Relaxed structures from a DFT study of As substituting for Si at the (101) twin boundary in MnP-type NiSi

They can include metastable forms and reference structures, such as a clean host or a free molecule. Learned potentials proposed many of the starting structures, and made any amorphous part.

A periodic cell (AsNi112Si111), relaxed in r2SCAN with the first 40 atoms held:
224
Lattice="6.6893 7.5588 0 -6.6893 7.5588 0 0 0 26.6576" pbc="T T T"
Si -4.18 5.128 0.208
Si 2.509 5.129 0.208
Si -0.836 4.463 0.3
Ni -2.244 6.385 0.345
Ni 0.572 6.385 0.345
Ni 4.445 6.385 0.345
Si -0.836 12.023 0.3
Ni 0.572 13.943 0.345
Ni -2.636 4.137 1.7
Ni 0.964 4.137 1.699
Ni -2.636 11.696 1.7
Ni 0.964 11.696 1.699
Si 0.841 1.821 1.822
Ni -4.182 7.773 1.778
Ni 2.507 7.773 1.778
Si -2.514 9.378 1.822
Si 0.841 9.38 1.822
Si 4.175 9.378 1.822
Ni -0.835 7.816 1.908
Ni 5.854 7.816 1.908
Ni -0.835 4.036 24.75
Ni -0.835 11.595 24.75
Si -2.514 5.599 24.836
Si 0.841 5.6 24.835
Si 4.175 5.599 24.836
Si 0.841 13.159 24.835
Ni 2.507 3.994 24.88
Ni 2.507 11.553 24.88
Ni -5.725 7.917 24.958
Ni -2.636 7.916 24.958
Ni 0.964 7.916 24.958
Ni 4.053 7.916 24.958
Ni -2.244 2.605 26.313
Ni 0.572 2.605 26.313
Ni -2.244 10.165 26.313
Ni 0.572 10.164 26.313
Si -0.836 8.243 26.357
Si 5.853 8.243 26.357
Si -4.18 8.908 26.449
Si 2.509 8.908 26.449
Si -2.506 6.304 2.583
Si 0.832 6.302 2.583
Si 4.183 6.303 2.583
Si 0.831 13.861 2.583
Si -0.836 4.368 3.19
Si -0.836 11.927 3.191
Si 2.507 4.404 3.313
Si 2.508 11.963 3.312
Si -4.182 8.863 3.825
Si 2.507 8.862 3.825
Si -0.837 1.303 3.882
Si -0.837 8.863 3.881
Ni -2.505 2.866 4.023
Ni 0.83 2.867 4.022
Ni -2.505 10.426 4.024
Ni 0.83 10.425 4.022
Ni -4.183 6.611 4.129
Ni -0.837 6.575 4.135
Ni 2.506 6.61 4.13
Ni -0.836 14.133 4.136
Ni -2.514 8.216 5.45
Ni -0.835 4.367 5.495
Ni 2.508 4.367 5.54
Ni -5.847 8.217 5.453
Ni 0.841 8.217 5.453
Ni 4.175 8.214 5.45
Ni -0.833 11.927 5.498
Ni 2.509 11.925 5.538
Si -2.507 5.949 5.672
Si 4.183 5.948 5.674
Si 0.835 5.955 5.686
Si 0.837 13.514 5.686
Si -2.507 2.857 6.289
Si 0.831 2.863 6.292
Si -2.507 10.418 6.291
Si 0.833 10.422 6.293
Si -4.183 8.497 7.023
Si -0.834 8.491 7.019
Si 2.505 8.495 7.024
Si 5.856 8.489 7.019
Si -4.181 5.403 7.638
Si -0.839 5.395 7.624
Si 2.505 5.405 7.643
Si -0.836 12.956 7.629
Ni -5.855 6.985 7.812
Ni -2.509 6.986 7.776
Ni 0.831 6.986 7.812
Ni 4.18 6.986 7.775
Ni -0.842 3.134 7.86
Ni 2.509 3.14 7.863
Ni -0.84 10.696 7.859
Ni 2.512 10.697 7.865
Ni -2.506 4.746 9.184
Ni 4.182 4.748 9.189
Ni 0.83 4.777 9.178
Ni 0.84 12.335 9.178
Ni -4.186 8.487 9.288
Ni -0.832 8.487 9.289
Ni 2.503 8.492 9.289
Ni 5.859 8.492 9.289
Si 0.837 2.494 9.442
Si 0.833 10.053 9.442
Si -2.509 10.048 9.476
Si 4.181 10.048 9.487
Si -2.508 6.952 10.004
Si 4.181 6.96 10.002
Si -5.836 6.984 10.11
Si 0.816 6.985 10.11
Si -4.184 5.052 10.737
Si -0.832 5.054 10.738
Si 2.495 5.053 10.727
Si -0.823 12.612 10.728
Ni 0.843 3.546 11.421
Ni 0.826 11.105 11.421
Si -0.836 1.989 11.499
Ni -2.509 3.589 11.512
Si -4.176 9.53 11.503
Si -0.845 9.53 11.503
Si 2.505 9.549 11.499
Ni -2.51 11.127 11.509
Ni -4.054 7.218 11.62
Ni -0.964 7.219 11.622
Ni 2.573 7.237 11.587
Ni 5.787 7.237 11.589
Ni -0.607 4.961 12.982
Ni 2.267 4.965 12.985
Si -5.834 6.881 13.04
Si 0.816 6.883 13.04
Ni -0.597 12.522 12.986
Ni 2.279 12.52 12.981
Si -2.509 6.292 13.134
As 4.179 6.385 13.117
Si -2.509 10.072 13.523
Si 4.181 10.116 13.519
Si 0.845 3.105 13.621
Si 0.828 10.664 13.621
Ni -0.588 1.206 13.668
Ni -4.414 8.743 13.677
Ni -0.604 8.743 13.677
Ni 2.26 8.765 13.668
Ni -0.946 3.436 15.037
Ni 2.628 3.43 15.043
Ni -0.957 10.989 15.041
Ni 2.618 10.995 15.039
Ni -2.509 7.354 15.137
Si -0.842 5.75 15.154
Si 2.484 5.724 15.21
Si -4.178 5.75 15.153
Ni -5.859 7.314 15.237
Ni 0.84 7.314 15.238
Ni 4.18 7.338 15.187
Si -0.815 13.282 15.21
Si -0.833 1.268 15.914
Si -4.186 8.822 15.92
Si -0.831 8.823 15.92
Si 2.505 8.826 15.914
Si 0.834 3.192 16.539
Si 0.836 10.751 16.539
Si -2.507 3.163 16.643
Si -2.508 10.721 16.656
Si 4.181 6.241 17.194
Si -2.508 6.261 17.17
Si 0.831 6.264 17.223
Si 0.84 13.823 17.223
Ni -0.834 4.698 17.364
Ni 2.493 4.685 17.383
Ni -0.82 12.243 17.383
Ni 2.506 12.258 17.363
Ni 0.833 0.988 17.475
Ni -2.507 8.515 17.472
Ni 0.837 8.547 17.475
Ni 4.182 8.514 17.469
Ni 0.829 3.196 18.843
Ni -4.176 6.911 18.792
Ni -0.843 6.908 18.797
Ni 2.511 6.907 18.797
Ni 5.849 6.903 18.801
Ni 0.838 10.754 18.843
Ni -2.509 3.198 18.874
Ni -2.509 10.757 18.883
Si -0.839 1.606 19.028
Si -4.185 9.176 19.015
Si -0.835 9.168 19.029
Si 2.508 9.173 19.014
Si -0.837 4.702 19.635
Si 2.502 4.705 19.643
Si -0.83 12.257 19.648
Si 2.508 12.267 19.63
Si -5.855 6.635 20.365
Si -2.507 6.631 20.368
Si 0.83 6.635 20.365
Si 4.183 6.628 20.369
Si 0.833 2.17 20.97
Si -2.507 9.721 20.985
Si 0.838 9.728 20.97
Si 4.182 9.723 20.98
Ni -4.182 8.141 21.119
Ni 2.509 8.139 21.119
Ni -2.514 4.429 21.208
Ni 0.836 4.431 21.206
Ni -0.834 8.142 21.161
Ni 5.854 8.141 21.161
Ni -2.514 11.987 21.21
Ni 0.847 11.99 21.206
Ni -0.837 2.792 22.521
Ni -4.184 10.387 22.527
Ni -0.835 10.351 22.521
Ni 2.508 10.386 22.527
Ni -5.858 6.644 22.634
Ni -2.505 6.644 22.634
Ni 0.83 6.644 22.634
Ni 4.185 6.642 22.635
Si -4.181 5.08 22.832
Si -0.839 5.08 22.776
Si 2.506 5.08 22.832
Si -0.835 12.639 22.776
Si -4.182 8.182 23.345
Si 2.507 8.181 23.345
Si -0.836 8.146 23.467
Si 5.853 8.146 23.467
Si 0.831 2.523 24.074
Si -2.506 10.082 24.074
Si 0.833 10.081 24.074
Si 4.183 10.082 24.075

A periodic cell (AsNi112Si111), relaxed in r2SCAN with the first 40 atoms held:
224
Lattice="6.6893 7.5588 0 -6.6893 7.5588 0 0 0 26.6576" pbc="T T T"
Si -4.18 5.128 0.208
Si 2.509 5.129 0.208
Si -0.836 4.463 0.3
Ni -2.244 6.385 0.345
Ni 0.572 6.385 0.345
Ni 4.445 6.385 0.345
Si -0.836 12.023 0.3
Ni 0.572 13.943 0.345
Ni -2.636 4.137 1.7
Ni 0.964 4.137 1.699
Ni -2.636 11.696 1.7
Ni 0.964 11.696 1.699
Si 0.841 1.821 1.822
Ni -4.182 7.773 1.778
Ni 2.507 7.773 1.778
Si -2.514 9.378 1.822
Si 0.841 9.38 1.822
Si 4.175 9.378 1.822
Ni -0.835 7.816 1.908
Ni 5.854 7.816 1.908
Ni -0.835 4.036 24.75
Ni -0.835 11.595 24.75
Si -2.514 5.599 24.836
Si 0.841 5.6 24.835
Si 4.175 5.599 24.836
Si 0.841 13.159 24.835
Ni 2.507 3.994 24.88
Ni 2.507 11.553 24.88
Ni -5.725 7.917 24.958
Ni -2.636 7.916 24.958
Ni 0.964 7.916 24.958
Ni 4.053 7.916 24.958
Ni -2.244 2.605 26.313
Ni 0.572 2.605 26.313
Ni -2.244 10.165 26.313
Ni 0.572 10.164 26.313
Si -0.836 8.243 26.357
Si 5.853 8.243 26.357
Si -4.18 8.908 26.449
Si 2.509 8.908 26.449
Si -2.506 6.303 2.584
Si 0.832 6.302 2.583
Si 4.184 6.303 2.583
Si 0.831 13.86 2.584
Si -0.836 4.368 3.19
Si -0.836 11.925 3.193
Si 2.508 4.402 3.313
Si 2.508 11.961 3.313
Si -4.182 8.86 3.826
Si 2.509 8.86 3.825
Si -0.836 1.3 3.882
Si -0.836 8.86 3.883
Ni -2.503 2.864 4.022
Ni 0.83 2.864 4.022
Ni -2.505 10.422 4.025
Ni 0.831 10.423 4.024
Ni -4.184 6.607 4.132
Ni -0.835 6.573 4.137
Ni 2.508 6.608 4.131
Ni -0.836 14.13 4.138
Ni -0.832 4.364 5.497
Ni 2.507 4.361 5.539
Ni -5.849 8.21 5.455
Ni -2.515 8.209 5.451
Ni 0.847 8.212 5.454
Ni 4.178 8.207 5.452
Ni -0.833 11.92 5.502
Ni 2.513 11.921 5.539
Si -2.505 5.943 5.674
Si 4.182 5.942 5.677
Si 0.837 5.951 5.687
Si 0.838 13.508 5.69
Si -2.497 2.849 6.286
Si 0.826 2.854 6.289
Si -2.511 10.411 6.292
Si 0.839 10.417 6.295
Si -4.185 8.486 7.025
Si -0.831 8.48 7.009
Si 2.51 8.487 7.027
Si 5.857 8.477 7.027
Si -4.182 5.397 7.645
Si -0.834 5.386 7.633
Si 2.509 5.396 7.643
Si -0.835 12.95 7.63
Ni -5.853 6.976 7.824
Ni -2.507 6.975 7.778
Ni 0.838 6.973 7.816
Ni 4.18 6.976 7.786
Ni -0.839 3.125 7.866
Ni 2.497 3.132 7.86
Ni -0.841 10.687 7.863
Ni 2.53 10.693 7.86
Ni -2.508 4.73 9.191
Ni 4.189 4.737 9.195
Ni 0.843 4.761 9.185
Ni 0.83 12.328 9.19
Ni -4.176 8.472 9.296
Ni -0.824 8.47 9.262
Ni 2.502 8.476 9.298
Ni 5.859 8.475 9.298
Si 0.838 2.475 9.448
Si -2.529 10.045 9.44
Si 0.861 10.053 9.397
Si 4.184 10.036 9.494
Si -2.508 6.925 10.005
Si 4.179 6.948 10.018
Si -5.85 6.98 10.13
Si 0.842 6.954 10.117
Si -4.187 5.03 10.746
Si -0.829 5.032 10.738
Si 2.511 5.034 10.747
Si -0.83 12.625 10.75
Ni 0.828 3.529 11.424
Ni 0.845 11.083 11.421
Si -0.84 1.96 11.507
Ni -2.498 3.568 11.539
Si -4.189 9.521 11.505
As -0.85 9.502 11.509
Si 2.53 9.522 11.505
Ni -2.523 11.128 11.523
Ni -4.057 7.204 11.624
Ni -0.951 7.173 11.625
Ni 2.621 7.204 11.629
Ni 5.736 7.214 11.629
Ni 2.28 4.944 12.988
Ni -0.594 4.95 12.988
Si -5.847 6.881 13.035
Ni -0.585 12.53 12.992
Ni 2.262 12.516 12.987
Si -2.512 6.249 13.136
Si 4.184 6.275 13.132
Si 0.846 6.846 13.06
Si 4.181 10.021 13.535
Si 0.828 3.093 13.627
Si -2.549 10.116 13.581
Ni -0.589 1.175 13.679
Ni -4.421 8.743 13.679
Ni -0.597 8.746 13.712
Ni 2.247 8.743 13.675
Si 0.852 10.683 13.66
Ni -0.965 3.43 15.034
Ni -0.95 11.002 15.041
Ni 2.647 10.994 15.041
Ni 2.593 3.446 15.061
Ni -2.509 7.356 15.127
Ni 4.175 7.358 15.127
Si -4.173 5.748 15.161
Si -0.846 5.746 15.157
Si 2.502 5.758 15.156
Ni -5.847 7.313 15.239
Ni 0.825 7.32 15.247
Si -0.842 13.315 15.162
Si -0.832 1.262 15.92
Si -4.189 8.831 15.923
Si -0.84 8.836 15.934
Si 2.504 8.827 15.919
Si 0.816 3.198 16.544
Si 0.843 10.764 16.533
Si -2.514 10.734 16.648
Si -2.503 3.163 16.656
Si -2.509 6.27 17.171
Si 0.829 6.271 17.222
Si 4.178 6.263 17.167
Si 0.836 13.824 17.217
Ni -0.836 4.705 17.369
Ni 2.495 4.708 17.365
Ni -0.833 12.264 17.364
Ni 2.507 12.263 17.365
Ni 0.832 0.991 17.477
Ni -2.514 8.524 17.472
Ni 4.181 8.517 17.47
Ni 0.835 8.556 17.475
Ni 0.827 3.203 18.844
Ni -4.18 6.916 18.792
Ni -0.845 6.915 18.797
Ni 2.511 6.915 18.791
Ni 5.846 6.91 18.795
Ni 0.834 10.762 18.838
Ni -2.51 3.203 18.882
Ni -2.512 10.763 18.878
Si -0.839 1.611 19.03
Si -4.188 9.183 19.016
Si -0.838 9.176 19.027
Si 2.506 9.18 19.016
Si -0.836 4.71 19.639
Si 2.503 4.713 19.631
Si -0.835 12.265 19.635
Si 2.505 12.273 19.631
Si -5.859 6.64 20.363
Si -2.509 6.636 20.367
Si 0.831 6.641 20.362
Si 4.182 6.634 20.366
Si 0.833 2.175 20.971
Si -2.509 9.727 20.981
Si 0.836 9.734 20.968
Si 4.181 9.726 20.984
Ni -4.183 8.145 21.118
Ni 2.507 8.144 21.118
Ni -2.516 4.433 21.207
Ni 0.84 4.437 21.203
Ni -0.836 8.147 21.158
Ni 5.853 8.145 21.161
Ni -2.516 11.992 21.206
Ni 0.841 11.995 21.202
Ni -0.838 2.795 22.522
Ni 2.506 2.83 22.527
Ni -0.836 10.354 22.52
Ni 2.505 10.389 22.527
Ni -5.86 6.646 22.633
Ni -2.506 6.645 22.634
Ni 0.83 6.646 22.633
Ni 4.184 6.645 22.633
Si -4.183 5.082 22.832
Si -0.838 5.082 22.776
Si 2.507 5.082 22.831
Si -0.838 12.64 22.775
Si -4.182 8.183 23.345
Si 2.507 8.183 23.345
Si -0.837 8.147 23.466
Si 5.852 8.147 23.467
Si 0.831 2.523 24.074
Si -2.506 10.083 24.074
Si 0.831 10.081 24.074
Si 4.183 10.083 24.075

A periodic cell (AsNi112Si111), relaxed in r2SCAN with the first 40 atoms held:
224
Lattice="6.6893 7.5588 0 -6.6893 7.5588 0 0 0 26.6576" pbc="T T T"
Si -4.18 5.128 0.208
Si 2.509 5.129 0.208
Si -0.836 4.463 0.3
Ni -2.244 6.385 0.345
Ni 0.572 6.385 0.345
Ni 4.445 6.385 0.345
Si -0.836 12.023 0.3
Ni 0.572 13.943 0.345
Ni -2.636 4.137 1.7
Ni 0.964 4.137 1.699
Ni -2.636 11.696 1.7
Ni 0.964 11.696 1.699
Si 0.841 1.821 1.822
Ni -4.182 7.773 1.778
Ni 2.507 7.773 1.778
Si -2.514 9.378 1.822
Si 0.841 9.38 1.822
Si 4.175 9.378 1.822
Ni -0.835 7.816 1.908
Ni 5.854 7.816 1.908
Ni -0.835 4.036 24.75
Ni -0.835 11.595 24.75
Si -2.514 5.599 24.836
Si 0.841 5.6 24.835
Si 4.175 5.599 24.836
Si 0.841 13.159 24.835
Ni 2.507 3.994 24.88
Ni 2.507 11.553 24.88
Ni -5.725 7.917 24.958
Ni -2.636 7.916 24.958
Ni 0.964 7.916 24.958
Ni 4.053 7.916 24.958
Ni -2.244 2.605 26.313
Ni 0.572 2.605 26.313
Ni -2.244 10.165 26.313
Ni 0.572 10.164 26.313
Si -0.836 8.243 26.357
Si 5.853 8.243 26.357
Si -4.18 8.908 26.449
Si 2.509 8.908 26.449
Si -2.506 6.304 2.584
Si 0.832 6.301 2.583
Si 4.182 6.303 2.583
Si 0.83 13.861 2.584
Si -0.837 4.366 3.191
Si -0.837 11.925 3.191
Si 2.507 4.402 3.315
Si 2.507 11.963 3.312
Si -4.183 8.861 3.826
Si 2.506 8.859 3.825
Si -0.839 1.301 3.882
Si -0.836 8.86 3.882
Ni -2.508 2.864 4.022
Ni 0.829 2.864 4.024
Ni -2.506 10.422 4.025
Ni 0.831 10.423 4.021
Ni -4.184 6.609 4.131
Ni -0.836 6.572 4.137
Ni 2.505 6.607 4.132
Ni -0.839 14.131 4.137
Ni -0.838 4.363 5.497
Ni 2.507 4.36 5.543
Ni -5.853 8.213 5.454
Ni -2.512 8.209 5.451
Ni 0.843 8.21 5.455
Ni 4.172 8.207 5.452
Ni -0.833 11.922 5.497
Ni 2.506 11.922 5.539
Si -2.509 5.943 5.674
Si 0.834 5.949 5.69
Si 4.182 5.942 5.677
Si 0.834 13.51 5.687
Si -2.517 2.849 6.286
Si 0.826 2.858 6.295
Si -2.503 10.411 6.291
Si 0.838 10.413 6.289
Si -4.186 8.486 7.013
Si -0.832 8.481 7.021
Si 2.504 8.483 7.031
Si 5.851 8.481 7.022
Si -4.187 5.394 7.646
Si -0.838 5.389 7.63
Si 2.504 5.399 7.643
Si -0.84 12.947 7.629
Ni -5.862 6.974 7.816
Ni -2.511 6.976 7.778
Ni 0.829 6.976 7.824
Ni 4.18 6.976 7.786
Ni -0.86 3.131 7.855
Ni 2.511 3.131 7.868
Ni -0.828 10.688 7.856
Ni 2.508 10.688 7.87
Ni -2.505 4.73 9.191
Ni 4.176 4.738 9.195
Ni 0.84 4.769 9.19
Ni 0.827 12.32 9.185
Ni -4.193 8.471 9.262
Ni -0.84 8.472 9.297
Ni 2.503 8.476 9.298
Ni 5.86 8.476 9.298
Si 0.809 2.494 9.396
Si -2.488 10.045 9.44
Si 0.833 10.035 9.447
Si 4.178 10.037 9.493
Si -2.508 6.925 10.005
Si 4.184 6.948 10.018
Si -5.862 6.954 10.116
Si 0.831 6.98 10.13
Si -4.188 5.031 10.737
Si -0.83 5.032 10.746
Si 2.502 5.066 10.749
Si -0.838 12.594 10.748
Ni 0.824 3.524 11.421
Ni 0.841 11.088 11.423
Si -0.861 1.963 11.505
Ni -2.521 3.568 11.54
As -4.17 9.502 11.508
Si -0.832 9.52 11.505
Si 2.509 9.519 11.507
Ni -2.497 11.128 11.524
Ni -4.068 7.172 11.624
Ni -0.962 7.204 11.625
Ni 2.624 7.214 11.628
Ni 5.74 7.204 11.63
Ni -0.591 4.957 12.987
Ni 2.256 4.972 12.991
Si 0.829 6.881 13.035
Ni -0.609 12.502 12.989
Ni 2.264 12.51 12.988
Si -2.507 6.248 13.136
Si 4.176 6.274 13.133
Si -5.864 6.845 13.061
Si 4.181 10.02 13.536
Si -2.468 10.115 13.581
Si 0.845 10.65 13.626
Ni -0.574 1.185 13.675
Si 0.821 3.125 13.66
Ni -4.421 8.746 13.712
Ni -0.596 8.742 13.679
Ni 2.261 8.733 13.679
Ni -0.975 3.435 15.039
Ni 2.622 3.443 15.043
Ni 2.637 10.988 15.036
Ni -2.509 7.356 15.126
Ni 4.186 7.358 15.127
Ni -0.921 11.005 15.06
Si -4.174 5.746 15.156
Si -0.846 5.748 15.161
Si 2.511 5.757 15.162
Ni -5.845 7.32 15.247
Ni 0.828 7.313 15.239
Si -0.832 13.316 15.156
Si -0.831 1.269 15.919
Si -4.178 8.835 15.934
Si -0.828 8.832 15.923
Si 2.505 8.82 15.92
Si 0.828 3.206 16.534
Si 0.855 10.757 16.544
Si -2.501 10.734 16.647
Si -2.512 3.163 16.656
Si -2.508 6.27 17.17
Si 0.835 6.266 17.217
Si 4.185 6.263 17.167
Si 0.843 13.83 17.222
Ni -0.835 4.704 17.365
Ni 2.506 4.706 17.363
Ni -0.822 12.266 17.365
Ni 2.509 12.264 17.369
Ni 0.835 0.998 17.475
Ni -2.501 8.524 17.471
Ni 0.838 8.55 17.477
Ni 4.184 8.517 17.47
Ni 0.833 3.203 18.838
Ni -4.174 6.919 18.793
Ni -0.839 6.913 18.796
Ni 2.514 6.914 18.791
Ni 5.849 6.912 18.795
Ni 0.84 10.762 18.843
Ni -2.508 3.203 18.882
Ni -2.506 10.764 18.877
Si -0.836 1.613 19.029
Si -4.181 9.184 19.014
Si -0.832 9.175 19.029
Si 2.509 9.178 19.017
Si -0.833 4.708 19.636
Si 2.507 4.712 19.63
Si -0.831 12.266 19.636
Si 2.508 12.275 19.634
Si -5.855 6.641 20.363
Si -2.504 6.636 20.367
Si 0.835 6.64 20.362
Si 4.184 6.635 20.366
Si 0.836 2.175 20.969
Si -2.505 9.727 20.981
Si 0.838 9.734 20.971
Si 4.184 9.726 20.983
Ni -4.18 8.146 21.117
Ni 2.51 8.143 21.119
Ni -2.512 4.433 21.207
Ni 0.843 4.436 21.202
Ni -0.832 8.146 21.16
Ni 5.856 8.145 21.16
Ni -2.513 11.992 21.206
Ni 0.843 11.995 21.203
Ni -0.835 2.795 22.521
Ni -4.182 10.389 22.526
Ni -0.835 10.354 22.521
Ni 2.508 10.39 22.528
Ni -5.859 6.646 22.633
Ni -2.503 6.645 22.634
Ni 0.831 6.645 22.633
Ni 4.185 6.645 22.634
Si -4.181 5.083 22.832
Si -0.836 5.082 22.776
Si 2.508 5.082 22.831
Si -0.836 12.64 22.776
Si -4.182 8.183 23.344
Si 2.508 8.183 23.345
Si -0.836 8.147 23.466
Si 5.854 8.147 23.466
Si 0.833 2.523 24.074
Si -2.506 10.083 24.074
Si 0.833 10.082 24.074
Si 4.184 10.083 24.074

A periodic cell (AsNi112Si111), relaxed in r2SCAN with the first 40 atoms held:
224
Lattice="6.6893 7.5588 0 -6.6893 7.5588 0 0 0 26.6576" pbc="T T T"
Si -4.18 5.128 0.208
Si 2.509 5.129 0.208
Si -0.836 4.463 0.3
Ni -2.244 6.385 0.345
Ni 0.572 6.385 0.345
Ni 4.445 6.385 0.345
Si -0.836 12.023 0.3
Ni 0.572 13.943 0.345
Ni -2.636 4.137 1.7
Ni 0.964 4.137 1.699
Ni -2.636 11.696 1.7
Ni 0.964 11.696 1.699
Si 0.841 1.821 1.822
Ni -4.182 7.773 1.778
Ni 2.507 7.773 1.778
Si -2.514 9.378 1.822
Si 0.841 9.38 1.822
Si 4.175 9.378 1.822
Ni -0.835 7.816 1.908
Ni 5.854 7.816 1.908
Ni -0.835 4.036 24.75
Ni -0.835 11.595 24.75
Si -2.514 5.599 24.836
Si 0.841 5.6 24.835
Si 4.175 5.599 24.836
Si 0.841 13.159 24.835
Ni 2.507 3.994 24.88
Ni 2.507 11.553 24.88
Ni -5.725 7.917 24.958
Ni -2.636 7.916 24.958
Ni 0.964 7.916 24.958
Ni 4.053 7.916 24.958
Ni -2.244 2.605 26.313
Ni 0.572 2.605 26.313
Ni -2.244 10.165 26.313
Ni 0.572 10.164 26.313
Si -0.836 8.243 26.357
Si 5.853 8.243 26.357
Si -4.18 8.908 26.449
Si 2.509 8.908 26.449
Si -2.507 6.303 2.583
Si 0.832 6.302 2.583
Si 4.184 6.303 2.583
Si 0.832 13.86 2.583
Si -0.836 4.367 3.19
Si -0.836 11.926 3.191
Si 2.508 4.403 3.312
Si 2.507 11.962 3.313
Si -4.182 8.861 3.825
Si 2.508 8.861 3.826
Si -0.836 1.303 3.882
Si -0.837 8.861 3.882
Ni -2.505 2.865 4.024
Ni 0.831 2.866 4.023
Ni -2.505 10.424 4.024
Ni 0.83 10.424 4.024
Ni -4.183 6.609 4.13
Ni -0.837 6.573 4.135
Ni 2.507 6.609 4.129
Ni -0.836 14.132 4.136
Ni -0.835 4.364 5.496
Ni 2.51 4.363 5.538
Ni -5.847 8.215 5.455
Ni -2.516 8.212 5.45
Ni 0.842 8.214 5.453
Ni 4.177 8.212 5.45
Ni -0.834 11.924 5.497
Ni 2.508 11.923 5.539
Si -2.508 5.946 5.674
Si 4.184 5.946 5.674
Si 0.836 5.95 5.68
Si 0.836 13.512 5.687
Si -2.505 2.855 6.29
Si 0.833 2.86 6.293
Si -2.507 10.413 6.291
Si 0.833 10.419 6.294
Si -4.184 8.492 7.027
Si -0.836 8.488 7.017
Si 2.508 8.493 7.022
Si 5.857 8.486 7.021
Si -4.184 5.4 7.641
Si -0.838 5.392 7.625
Si 2.507 5.399 7.64
Si -0.835 12.951 7.628
Ni -5.856 6.981 7.816
Ni -2.51 6.982 7.778
Ni 0.833 6.982 7.8
Ni 4.181 6.982 7.778
Ni -0.84 3.131 7.86
Ni 2.509 3.134 7.865
Ni -0.841 10.691 7.86
Ni 2.512 10.694 7.864
Ni -2.508 4.742 9.185
Ni 4.185 4.742 9.185
Ni 0.835 4.77 9.178
Ni 0.836 12.332 9.183
Ni -4.185 8.482 9.293
Ni -0.829 8.485 9.288
Ni 2.503 8.485 9.288
Ni 5.858 8.482 9.293
Si 0.836 2.487 9.447
Si 0.836 10.048 9.441
Si -2.51 10.044 9.481
Si 4.183 10.044 9.48
Si -2.513 6.949 10.008
Si 4.187 6.949 10.008
Si -5.854 6.978 10.116
Si 0.836 6.978 10.081
Si -4.186 5.05 10.739
Si -0.835 5.045 10.73
Si 2.509 5.043 10.729
Si -0.83 12.609 10.74
Ni 0.834 3.543 11.423
Ni 0.836 11.095 11.419
Si -0.839 1.971 11.505
Ni -2.506 3.58 11.511
Si -4.181 9.531 11.506
Si -0.851 9.541 11.497
Si 2.521 9.541 11.497
Ni -2.512 11.139 11.511
Ni -4.077 7.216 11.617
Ni -0.961 7.22 11.604
Ni 2.634 7.219 11.603
Ni 5.748 7.216 11.618
Ni -0.664 4.928 12.982
Ni 2.335 4.928 12.981
Si -5.853 6.874 13.041
As 0.837 6.871 13.04
Ni -0.595 12.518 12.984
Ni 2.267 12.519 12.983
Si -2.535 6.319 13.137
Si 4.206 6.318 13.137
Si -2.528 10.123 13.522
Si 4.201 10.122 13.522
Si 0.837 3.082 13.616
Si 0.837 10.645 13.616
Ni -0.612 1.177 13.677
Ni -4.404 8.736 13.677
Ni -0.655 8.761 13.681
Ni 2.328 8.761 13.681
Ni -0.941 3.424 15.047
Ni 2.613 3.424 15.048
Ni -0.946 10.988 15.039
Ni 2.62 10.987 15.04
Si -4.18 5.741 15.158
Si -0.866 5.723 15.185
Si 2.536 5.724 15.185
Ni -5.854 7.312 15.238
Ni -2.509 7.343 15.151
Ni 4.181 7.342 15.151
Si -0.838 13.299 15.159
Ni 0.835 7.306 15.255
Si -0.832 1.258 15.922
Si -4.184 8.817 15.922
Si -0.841 8.822 15.926
Si 2.514 8.821 15.926
Si 0.836 3.186 16.547
Si 0.836 10.746 16.535
Si -2.508 3.16 16.65
Si -2.506 10.719 16.649
Si 0.836 6.25 17.224
Si -2.513 6.253 17.184
Si 4.187 6.252 17.184
Si 0.836 13.818 17.214
Ni -0.834 4.688 17.375
Ni 2.507 4.689 17.375
Ni -0.825 12.249 17.366
Ni 2.499 12.25 17.366
Ni 0.836 0.982 17.479
Ni -2.509 8.511 17.475
Ni 0.836 8.539 17.471
Ni 4.185 8.511 17.475
Ni 0.834 3.195 18.845
Ni -4.18 6.907 18.794
Ni -0.84 6.902 18.799
Ni 2.512 6.905 18.795
Ni 5.851 6.904 18.799
Ni 0.834 10.751 18.839
Ni -2.511 3.194 18.879
Ni -2.507 10.753 18.879
Si -0.835 1.606 19.031
Si -4.183 9.173 19.017
Si -0.835 9.163 19.028
Si 2.505 9.171 19.014
Si -0.835 4.698 19.643
Si 2.508 4.704 19.639
Si -0.831 12.257 19.637
Si 2.503 12.263 19.633
Si -5.856 6.633 20.366
Si -2.507 6.628 20.367
Si 0.833 6.633 20.365
Si 4.185 6.628 20.367
Si 0.836 2.168 20.973
Si -2.506 9.72 20.983
Si 0.836 9.727 20.968
Si 4.182 9.72 20.983
Ni -4.181 8.139 21.12
Ni 2.509 8.138 21.119
Ni -2.516 4.427 21.208
Ni 0.842 4.429 21.206
Ni -0.834 8.139 21.16
Ni 5.855 8.14 21.162
Ni -2.511 11.985 21.208
Ni 0.842 11.989 21.206
Ni -0.837 2.792 22.522
Ni -4.182 10.386 22.527
Ni -0.835 10.351 22.521
Ni 2.506 10.386 22.527
Ni -5.859 6.643 22.635
Ni -2.505 6.642 22.634
Ni 0.831 6.642 22.634
Ni 4.185 6.642 22.634
Si -4.182 5.08 22.832
Si -0.838 5.079 22.776
Si 2.508 5.08 22.832
Si -0.836 12.639 22.776
Si -4.181 8.181 23.346
Si 2.507 8.181 23.345
Si -0.836 8.145 23.467
Si 5.853 8.146 23.468
Si 0.832 2.522 24.074
Si -2.505 10.082 24.074
Si 0.832 10.08 24.074
Si 4.183 10.082 24.075
